Relaxed structures: R-3m Tl2O(0001) on Pm-3m BaSnO3(100)

5 cells of Tl2O(0001) on 3 of BaSnO3(100), with [10-10] along [011]; the film is strained by −0.4% and −4.2% in the plane and +2.3% along its normal. The learned potential PET-MAD placed the film on the substrate, for up to three pairs of terminations. DFT then relaxed up to 6 Å on each side of the interface, with the rest of the substrate held and the rest of the film rigid, and the same atoms of each slab alone.

The interface (15 Ba, 65 O, 15 Sn and 40 Tl atoms), relaxed in r2SCAN+rVV10:
135
Lattice="4.1233 4.1233 0 -8.2465 4.1233 0 0 0 57.6" pbc="T T F"
O -2.065 2.06 6.768
O 2.059 2.06 6.768
O -2.065 6.183 6.768
Ba -8.245 4.122 6.892
Ba -4.122 4.122 6.892
Ba 0.001 4.122 6.892
Sn -2.063 2.059 8.807
O 0 2.06 8.828
Sn 2.06 2.059 8.807
O -6.184 4.122 8.829
O -2.061 4.122 8.829
O 2.062 4.122 8.829
O -4.123 6.183 8.828
Sn -2.063 6.183 8.807
O 0 6.183 8.828
O -2.063 2.062 10.878
O 2.061 2.062 10.878
Ba -4.126 4.12 10.907
Ba -0.002 4.12 10.907
Ba 4.121 4.12 10.907
O -2.063 6.185 10.878
O -4.123 2.062 12.941
Sn -2.062 2.062 12.941
O 0 2.062 12.941
Sn 2.062 2.062 12.941
O -6.185 4.123 12.941
O -2.062 4.123 12.941
O 2.062 4.123 12.941
O -4.123 6.185 12.941
Sn -2.062 6.185 12.941
Ba 0 0 15.002
O -2.062 2.062 15.002
O 2.062 2.062 15.002
Ba -4.123 4.123 15.002
Ba 0 4.123 15.002
O -2.062 6.185 15.002
O -4.123 2.062 17.064
Sn -2.062 2.062 17.064
O 0 2.062 17.064
Sn 2.062 2.062 17.064
O -6.185 4.123 17.064
O -2.062 4.123 17.064
O 2.062 4.123 17.064
O -4.123 6.185 17.064
Sn -2.062 6.185 17.064
Ba 0 0 19.126
O -2.062 2.062 19.126
O 2.062 2.062 19.126
Ba -4.123 4.123 19.126
Ba 0 4.123 19.126
O -2.062 6.185 19.126
O -4.123 2.062 21.215
Sn -2.056 2.058 21.192
O 0.004 2.061 21.171
Sn 2.062 2.061 21.166
O -6.186 4.127 21.171
O -2.061 4.124 21.215
O 2.064 4.12 21.173
O -4.127 6.186 21.172
Sn -2.066 6.19 21.192
Ba 0 0 23.244
O -6.185 6.181 23.229
O -2 2.005 23.255
Ba -4.117 4.119 23.268
Ba -0.004 4.128 23.268
O -2.119 6.246 23.256
O -4.121 2.061 25.123
O -2.062 4.124 25.124
Sn 2.061 2.062 25.234
Sn -2.094 2.096 25.308
Sn -2.026 6.151 25.309
O 0.014 1.994 25.36
O -6.249 4.137 25.365
O 2.127 4.11 25.351
O -4.136 6.251 25.357
Tl -4.126 8.235 27.169
Tl -2.349 2.402 28.256
Tl 0.896 3.213 28.346
Tl -5.004 4.992 28.344
Tl -1.704 5.877 28.256
O -2.916 4.302 29.519
O 0.203 5.301 29.508
O -0.711 2.061 29.867
O -6.166 3.385 29.872
O -5.622 6.725 30.096
Tl -4.306 2.979 31.294
Tl -1.116 3.917 31.292
Tl 2.164 4.624 31.342
Tl -7.037 5.306 31.279
Tl -3.599 6.261 31.345
Tl -0.539 1.931 34.736
Tl -6.312 3.581 34.736
Tl -3.013 4.405 34.736
Tl 0.285 5.23 34.736
Tl -5.487 6.879 34.736
O -4.391 3.029 36.282
O -1.092 3.854 36.282
O 2.206 4.678 36.282
O -6.865 5.503 36.282
O -3.566 6.328 36.282
Tl -2.471 2.476 37.822
Tl 0.828 3.301 37.822
Tl -8.243 4.125 37.822
Tl -4.945 4.95 37.822
Tl -1.646 5.775 37.822
Tl -0.541 1.921 41.249
Tl -6.313 3.571 41.249
Tl -3.015 4.396 41.249
Tl 0.284 5.22 41.249
Tl -5.489 6.869 41.249
O -4.394 3.018 42.788
O -1.095 3.842 42.788
O 2.203 4.667 42.788
O -6.868 5.492 42.788
O -3.57 6.316 42.788
Tl -2.472 2.466 44.333
Tl 0.827 3.291 44.333
Tl -4.946 4.94 44.333
Tl -1.647 5.765 44.333
Tl -4.121 8.239 44.333
Tl -4.39 3.025 47.727
Tl -1.091 3.849 47.727
Tl 2.208 4.674 47.727
Tl -6.864 5.499 47.727
Tl -3.565 6.323 47.727
O -2.476 2.468 49.273
O 0.823 3.292 49.273
O -4.95 4.942 49.273
O -1.651 5.766 49.273
O -4.125 8.24 49.273
Tl -0.55 1.917 50.806
Tl -6.322 3.566 50.806
Tl -3.024 4.391 50.806
Tl 0.275 5.215 50.806
Tl -5.498 6.864 50.806

The strained slab of R-3m Tl2O(0001) alone (20 O and 40 Tl atoms), relaxed in r2SCAN+rVV10:
60
Lattice="4.1233 4.1233 0 -8.2465 4.1233 0 0 0 35.84" pbc="T T F"
Tl -2.422 2.487 6.652
Tl 0.876 3.311 6.653
Tl -8.195 4.136 6.651
Tl -4.896 4.961 6.652
Tl -1.597 5.786 6.651
O -0.503 1.932 8.186
O -6.276 3.582 8.186
O -2.977 4.406 8.187
O 0.323 5.233 8.189
O -5.451 6.88 8.186
Tl -4.352 3.029 9.73
Tl -1.053 3.853 9.73
Tl 2.246 4.678 9.73
Tl -6.826 5.503 9.728
Tl -3.527 6.328 9.729
Tl -0.503 1.933 13.118
Tl -6.276 3.582 13.118
Tl -2.977 4.407 13.118
Tl 0.321 5.232 13.118
Tl -5.451 6.881 13.118
O -4.355 3.031 14.664
O -1.056 3.855 14.664
O 2.243 4.68 14.664
O -6.829 5.505 14.664
O -3.53 6.329 14.664
Tl -2.434 2.478 16.204
Tl 0.864 3.302 16.204
Tl -8.207 4.127 16.204
Tl -4.908 4.952 16.204
Tl -1.61 5.776 16.204
Tl -0.504 1.923 19.631
Tl -6.277 3.572 19.631
Tl -2.978 4.397 19.631
Tl 0.32 5.222 19.631
Tl -5.452 6.871 19.631
O -4.358 3.019 21.171
O -1.059 3.844 21.171
O 2.239 4.669 21.171
O -6.832 5.493 21.171
O -3.533 6.318 21.171
Tl -2.436 2.468 22.715
Tl 0.863 3.293 22.715
Tl -8.208 4.117 22.715
Tl -4.91 4.942 22.715
Tl -1.611 5.766 22.715
Tl -4.353 3.026 26.109
Tl -1.055 3.851 26.109
Tl 2.244 4.676 26.109
Tl -6.827 5.5 26.109
Tl -3.529 6.325 26.109
O -2.439 2.469 27.655
O 0.859 3.294 27.655
O -8.212 4.119 27.655
O -4.913 4.943 27.655
O -1.615 5.768 27.655
Tl -0.514 1.918 29.189
Tl -6.286 3.568 29.189
Tl -2.988 4.392 29.189
Tl 0.311 5.217 29.189
Tl -5.462 6.866 29.189

The interface (15 Ba, 65 O, 15 Sn and 40 Tl atoms), relaxed in r2SCAN+rVV10:
135
Lattice="4.1233 4.1233 0 -8.2465 4.1233 0 0 0 57.6" pbc="T T F"
O -2.065 2.06 6.697
O 2.059 2.06 6.697
O -2.065 6.183 6.697
Ba -8.245 4.122 6.821
Ba -4.122 4.122 6.821
Ba 0.001 4.122 6.821
Sn -2.063 2.059 8.736
Sn 2.06 2.059 8.736
Sn -2.063 6.183 8.736
O 0 2.06 8.757
O -6.184 4.122 8.758
O -2.061 4.122 8.758
O 2.062 4.122 8.758
O -4.123 6.183 8.757
O 0 6.183 8.757
O -2.063 2.062 10.807
O 2.061 2.062 10.807
Ba -4.126 4.12 10.836
Ba -0.002 4.12 10.836
Ba 4.121 4.12 10.836
O -2.063 6.185 10.807
O -4.123 2.062 12.87
Sn -2.062 2.062 12.87
O 0 2.062 12.87
Sn 2.062 2.062 12.87
O -6.185 4.123 12.87
O -2.062 4.123 12.87
O 2.062 4.123 12.87
O -4.123 6.185 12.87
Sn -2.062 6.185 12.87
Ba 0 0 14.932
O -2.062 2.062 14.932
O 2.062 2.062 14.932
Ba -4.123 4.123 14.932
Ba 0 4.123 14.932
O -2.062 6.185 14.932
O -4.123 2.062 16.993
Sn -2.062 2.062 16.993
O 0 2.062 16.993
Sn 2.062 2.062 16.993
O -6.185 4.123 16.993
O -2.062 4.123 16.993
O 2.062 4.123 16.993
O -4.123 6.185 16.993
Sn -2.062 6.185 16.993
Ba 0 0 19.055
O -2.062 2.062 19.055
O 2.062 2.062 19.055
Ba -4.123 4.123 19.055
Ba 0 4.123 19.055
O -2.062 6.185 19.055
O -4.127 2.063 21.101
Sn -2.066 2.067 21.121
O 0 2.061 21.144
O -6.184 4.119 21.102
O -2.063 4.127 21.099
O 2.061 4.124 21.144
Sn -6.18 6.18 21.121
O -4.12 6.184 21.099
Sn -2.062 6.184 21.095
Ba -0.005 0.005 23.197
O -2.12 2.124 23.184
Ba -4.124 4.122 23.173
Ba 0.005 4.119 23.197
O -6.123 6.127 23.184
O -2.065 6.181 23.157
O 0 2.061 25.05
O 2.061 4.124 25.051
Sn -2.028 2.027 25.238
Sn 2.027 2.096 25.238
Sn -2.064 6.183 25.162
O -4.139 2.126 25.283
O -6.123 4.108 25.282
O -2.128 4.136 25.294
O -4.111 6.116 25.292
Tl -4.134 4.112 27.095
Tl -1.72 1.761 28.18
Tl 1.763 2.402 28.18
Tl -0.902 5.003 28.278
Tl -3.244 7.343 28.277
O 0.184 1.188 29.428
O 1.19 4.304 29.429
O -2.06 3.387 29.801
O -4.856 6.188 29.806
O -1.515 6.731 30.051
Tl -0.198 2.992 31.213
Tl 2.989 3.931 31.211
Tl -2.938 5.309 31.217
Tl -3.618 2.146 31.282
Tl -6.105 4.63 31.278
Tl -1.915 1.364 34.706
Tl 1.383 2.189 34.706
Tl -4.389 3.838 34.706
Tl -1.091 4.663 34.706
Tl -3.564 7.137 34.706
O 0.004 0.811 36.246
O -2.47 3.285 36.246
O 0.829 4.11 36.246
O -4.944 5.759 36.246
O -1.645 6.584 36.246
Tl -0.548 2.733 37.79
Tl 2.751 3.558 37.79
Tl -6.321 4.383 37.79
Tl -3.022 5.207 37.79
Tl 0.277 6.032 37.79
Tl 0.01 0.824 41.219
Tl -2.464 3.298 41.219
Tl 0.835 4.123 41.219
Tl -4.938 5.772 41.219
Tl -1.639 6.597 41.219
O -3.841 1.922 42.766
O -0.543 2.747 42.766
O 2.756 3.571 42.766
O -6.315 4.396 42.766
O -3.017 5.221 42.766
Tl -1.921 1.369 44.305
Tl 1.378 2.193 44.305
Tl -4.395 3.843 44.305
Tl -1.096 4.667 44.305
Tl -3.57 7.141 44.305
Tl -0.055 0.749 47.779
Tl -2.529 3.223 47.779
Tl 0.77 4.047 47.779
Tl -5.003 5.697 47.779
Tl -1.704 6.521 47.779
O -0.614 2.668 49.327
O 2.684 3.493 49.327
O -6.387 4.317 49.327
O -3.088 5.142 49.327
O 0.21 5.967 49.327
Tl -1.986 1.292 50.859
Tl 1.313 2.117 50.859
Tl -4.46 3.766 50.859
Tl -1.161 4.591 50.859
Tl -3.635 7.065 50.859

The strained slab of R-3m Tl2O(0001) alone (20 O and 40 Tl atoms), relaxed in r2SCAN+rVV10:
60
Lattice="4.1233 4.1233 0 -8.2465 4.1233 0 0 0 35.84" pbc="T T F"
Tl -1.914 1.406 6.559
Tl 1.385 2.23 6.556
Tl -4.387 3.879 6.557
Tl -1.088 4.704 6.557
Tl -3.563 7.178 6.557
O 0.007 0.845 8.1
O -2.468 3.321 8.1
O 0.83 4.142 8.1
O -4.942 5.793 8.099
O -1.644 6.618 8.099
Tl -3.852 1.94 9.634
Tl -0.553 2.765 9.635
Tl 2.746 3.59 9.634
Tl -6.325 4.414 9.634
Tl -3.027 5.239 9.635
Tl -1.993 1.303 13.121
Tl 1.306 2.128 13.121
Tl -4.467 3.777 13.121
Tl -1.168 4.602 13.121
Tl -3.642 7.075 13.121
O -0.074 0.75 14.661
O -2.548 3.224 14.661
O 0.751 4.048 14.661
O -5.021 5.698 14.661
O -1.723 6.522 14.661
Tl -0.626 2.672 16.205
Tl 2.673 3.497 16.205
Tl -6.398 4.322 16.205
Tl -3.099 5.146 16.205
Tl 0.199 5.971 16.205
Tl -0.067 0.763 19.634
Tl -2.541 3.237 19.634
Tl 0.757 4.062 19.634
Tl -5.015 5.711 19.634
Tl -1.717 6.535 19.634
O -0.62 2.686 21.18
O 2.678 3.51 21.18
O -6.393 4.335 21.18
O -3.094 5.159 21.18
O 0.204 5.984 21.18
Tl -1.998 1.308 22.72
Tl 1.3 2.132 22.72
Tl -4.473 3.782 22.72
Tl -1.174 4.606 22.72
Tl -3.648 7.08 22.72
Tl -0.133 0.688 26.193
Tl -2.607 3.161 26.193
Tl 0.692 3.986 26.193
Tl -5.081 5.635 26.193
Tl -1.782 6.46 26.193
O -0.692 2.607 27.742
O 2.607 3.432 27.742
O -6.464 4.256 27.742
O -3.166 5.081 27.742
O 0.133 5.906 27.742
Tl -2.063 1.231 29.274
Tl 1.235 2.055 29.274
Tl -4.537 3.705 29.274
Tl -1.239 4.529 29.274
Tl -3.713 7.004 29.274

The interface (15 Ba, 65 O, 15 Sn and 40 Tl atoms), relaxed in r2SCAN+rVV10:
135
Lattice="4.1233 4.1233 0 -8.2465 4.1233 0 0 0 57.6" pbc="T T F"
Sn -2.063 2.06 6.621
O -0.001 2.059 6.602
Sn 2.06 2.06 6.621
O -6.182 4.122 6.602
O -2.059 4.122 6.602
O 2.064 4.122 6.602
O -4.124 6.182 6.602
Sn -2.063 6.184 6.621
O -0.001 6.182 6.602
O -2.062 2.061 8.647
O 2.062 2.061 8.647
Ba -4.125 4.12 8.593
Ba -0.002 4.12 8.593
O -2.062 6.184 8.647
Ba -4.125 8.243 8.593
O -4.123 2.061 10.703
Sn -2.061 2.06 10.709
O 0.001 2.061 10.703
O -6.183 4.122 10.704
O -2.059 4.122 10.704
O 2.064 4.122 10.704
Sn -6.184 6.183 10.709
O -4.122 6.184 10.703
Sn -2.061 6.183 10.709
Ba 0 0 12.763
O -2.062 2.062 12.763
O 2.062 2.062 12.763
Ba -4.123 4.123 12.763
Ba 0 4.123 12.763
O -2.062 6.185 12.763
O -4.123 2.062 14.825
Sn -2.062 2.062 14.825
O 0 2.062 14.825
Sn 2.062 2.062 14.825
O -6.185 4.123 14.825
O -2.062 4.123 14.825
O 2.062 4.123 14.825
O -4.123 6.185 14.825
Sn -2.062 6.185 14.825
Ba 0 0 16.887
O -2.062 2.062 16.887
O 2.062 2.062 16.887
Ba -4.123 4.123 16.887
Ba 0 4.123 16.887
O -2.062 6.185 16.887
O -4.123 2.062 18.948
Sn -2.062 2.062 18.948
O 0 2.062 18.948
Sn 2.062 2.062 18.948
O -6.185 4.123 18.948
O -2.062 4.123 18.948
O 2.062 4.123 18.948
O -4.123 6.185 18.948
Sn -2.062 6.185 18.948
Ba -0.001 0.001 20.986
O -2.06 2.061 21.011
O 2.062 2.063 21.011
Ba -4.124 4.123 20.986
Ba 0 4.123 20.986
O -2.062 6.184 21.01
O -4.123 2.062 23.055
Sn -2.061 2.062 23.087
O 0.001 2.061 23.058
Sn 2.062 2.063 23.088
O -6.184 4.124 23.055
O -2.061 4.123 23.058
O 2.061 4.124 23.059
O -4.124 6.186 23.059
Sn -2.063 6.184 23.086
Ba -8.243 4.125 24.984
Ba -4.135 4.114 24.987
Ba -0.002 4.128 24.985
O -2.061 2.062 25.132
O 2.061 2.061 25.132
O -2.056 6.19 25.127
Tl -0.677 2.573 28.374
Tl 2.63 3.388 28.372
Tl -6.399 4.231 28.402
Tl -3.096 5.088 28.431
Tl 0.169 5.913 28.407
O -2.032 1.24 29.922
O 1.298 2.033 29.917
O -3.667 6.966 29.946
O -4.521 3.666 29.967
O -1.221 4.518 29.952
Tl -0.111 0.649 31.451
Tl -2.585 3.123 31.488
Tl 0.714 3.946 31.453
Tl -5.059 5.598 31.485
Tl -1.761 6.422 31.508
Tl -2.046 1.223 34.927
Tl 1.252 2.047 34.927
Tl -4.52 3.697 34.927
Tl -1.222 4.521 34.927
Tl -3.696 6.995 34.927
O -0.125 0.671 36.473
O -2.599 3.145 36.473
O 0.699 3.97 36.473
O -5.073 5.619 36.473
O -1.775 6.444 36.473
Tl -0.679 2.592 38.013
Tl 2.62 3.417 38.013
Tl -6.452 4.241 38.013
Tl -3.153 5.066 38.013
Tl 0.146 5.891 38.013
Tl -2.048 1.213 41.44
Tl 1.251 2.038 41.44
Tl -4.522 3.687 41.44
Tl -1.223 4.511 41.44
Tl -3.697 6.985 41.44
O -0.129 0.66 42.98
O -2.603 3.134 42.98
O 0.696 3.958 42.98
O -5.077 5.608 42.98
O -1.778 6.432 42.98
Tl -0.68 2.582 44.524
Tl 2.618 3.407 44.524
Tl -6.453 4.232 44.524
Tl -3.154 5.056 44.524
Tl 0.144 5.881 44.524
Tl -0.124 0.667 47.918
Tl -2.598 3.141 47.918
Tl 0.701 3.965 47.918
Tl -5.072 5.615 47.918
Tl -1.773 6.439 47.918
O -0.684 2.584 49.464
O 2.615 3.408 49.464
O -6.457 4.233 49.464
O -3.158 5.058 49.464
O 0.141 5.882 49.464
Tl -2.057 1.208 50.998
Tl 1.242 2.033 50.998
Tl -4.531 3.682 50.998
Tl -1.232 4.506 50.998
Tl -3.706 6.981 50.998
